Relaxed surfaces of Ca4Cu3Zn2P5 (P63/mmc)

Miller indices refer to the conventional cell with roughly a = 4.0 Å, c = 37.1 Å. A slab's termination, or an adsorbate's site, needn't be the most stable one. Unless it was free, the lattice is the bulk crystal's, which may come from another functional.

A (0001) slab (8 Ca, 6 Cu, 10 P and 4 Zn atoms), relaxed in r2SCAN:
28
Lattice="4.0128 0 0 -2.0064 3.4752 0 0 0 50.4482" pbc="T T F"
Zn 2.006 1.158 7.736
P 0 2.317 8.095
Ca 0 0 10.012
P 2.006 1.158 11.971
Cu 0 2.317 11.955
Ca 0 0 13.94
Cu 2.006 1.158 15.91
P 0 2.317 15.911
Ca 0 0 17.883
P 2.006 1.158 19.853
Cu 0 2.317 19.868
Ca 0 0 21.818
P 0 2.317 23.614
Zn 2.006 1.158 24.314
Zn 0 2.317 26.135
P 2.006 1.158 26.834
Ca 0 0 28.63
Cu 2.006 1.158 30.58
P 0 2.317 30.595
Ca 0 0 32.565
P 2.006 1.158 34.537
Cu 0 2.317 34.539
Ca 0 0 36.508
Cu 2.006 1.158 38.493
P 0 2.317 38.477
Ca 0 0 40.436
P 2.006 1.158 42.353
Zn 0 2.317 42.712
